Relaxed crystal structures

Sr12FeW8O36 (P-1), no spin, relaxed in r2SCAN:
{"group": "P-1", "cell": {"a": 9.667, "b": 5.603, "c": 13.98, "alpha": 89.91, "beta": 103.63, "gamma": 89.94}, "sites": [["Fe", "1a", 0, 0, 0], ["Sr", "2i", 0.7414, 1.008, 0.2526], ["Sr", "2i", 0.2517, 0.5156, 0.2493], ["Sr", "2i", 0.854, 0.0002, 0.5578], ["Sr", "2i", 0.3526, 0.4989, 0.5597], ["Sr", "2i", 0.6463, -0.0005, 0.9366], ["Sr", "2i", 0.1473, 0.4955, 0.9396], ["W", "2i", 0.9496, -0.016, 0.8234], ["W", "2i", 0.4481, 0.4933, 0.8431], ["W", "2i", 0.5526, -0.0082, 0.6545], ["W", "2i", 0.0582, 0.4914, 0.6547], ["O", "2i", 0.7391, 0.5551, 0.2551], ["O", "2i", 0.2365, 1.0586, 0.2598], ["O", "2i", 0.8666, 0.9664, 0.0847], ["O", "2i", 0.3652, 0.4687, 0.0918], ["O", "2i", 0.6317, 0.9605, 0.4088], ["O", "2i", 0.1285, 0.4581, 0.4039], ["O", "2i", 0.874, 0.2118, 0.9056], ["O", "2i", 0.37, 0.7215, 0.9046], ["O", "2i", 0.6328, 0.2229, 0.5931], ["O", "2i", 0.1366, 0.7238, 0.5905], ["O", "2i", 0.9041, 0.7649, 0.4161], ["O", "2i", 0.4079, 0.2681, 0.413], ["O", "2i", 0.5922, 0.767, 0.0893], ["O", "2i", 0.0858, 0.2647, 0.0855], ["O", "2i", 0.963, 0.2598, 0.2425], ["O", "2i", 0.4666, 0.7847, 0.2393], ["O", "2i", 0.5128, 0.2713, 0.2574], ["O", "2i", 0.008, 0.7566, 0.2576]]}
